Relaxed crystal structures

AgAlI4 (I-4), relaxed in r2SCAN+rVV10:
{"group": "I-4", "cell": {"a": 6.29, "c": 11.65}, "sites": [["Ag", "2a", 0, 0, 0], ["Al", "2c", 0, 0.5, 0.25], ["I", "8g", 0.2199, 0.2424, 0.3711]]}

AgAlI4 (Cmcm), relaxed in r2SCAN+rVV10:
{"group": "Cmcm", "cell": {"a": 8.341, "b": 11.861, "c": 8.788}, "sites": [["Ag", "4a", 0, 0, 0], ["Al", "4c", 0, 0.3622, 0.25], ["I", "8f", 0, 0.25, 0.0049], ["I", "8g", 0.2444, 0.4967, 0.25]]}

AgI (P-6m2), relaxed in r2SCAN+rVV10:
{"group": "P-6m2", "cell": {"a": 4.126, "c": 3.916}, "sites": [["Ag", "1a", 0, 0, 0], ["I", "1d", "1/3", "2/3", 0.5]]}

AgAlI4 (I41/a), relaxed in r2SCAN+rVV10:
{"group": "I4_1/a", "origin": 2, "cell": {"a": 6.082, "c": 24.677}, "sites": [["Ag", "4b", 0, 0.25, 0.625], ["Al", "4a", 0, 0.25, 0.125], ["I", "16f", 0.2266, 0.0141, 0.1902]]}

NaAlI4 (I41/a), relaxed in r2SCAN+rVV10:
{"group": "I4_1/a", "origin": 2, "cell": {"a": 6.604, "c": 22.942}, "sites": [["Na", "4b", 0, 0.25, 0.625], ["Al", "4a", 0, 0.25, 0.125], ["I", "16f", 0.1963, 0.012, 0.1921]]}

AgI (P63/mmc), relaxed in r2SCAN+rVV10:
{"group": "P6_3/mmc", "cell": {"a": 4.337, "c": 13.795}, "sites": [["Ag", "4f", "1/3", "2/3", 0.1256], ["I", "2a", 0, 0, 0], ["I", "2d", "1/3", "2/3", 0.75]]}
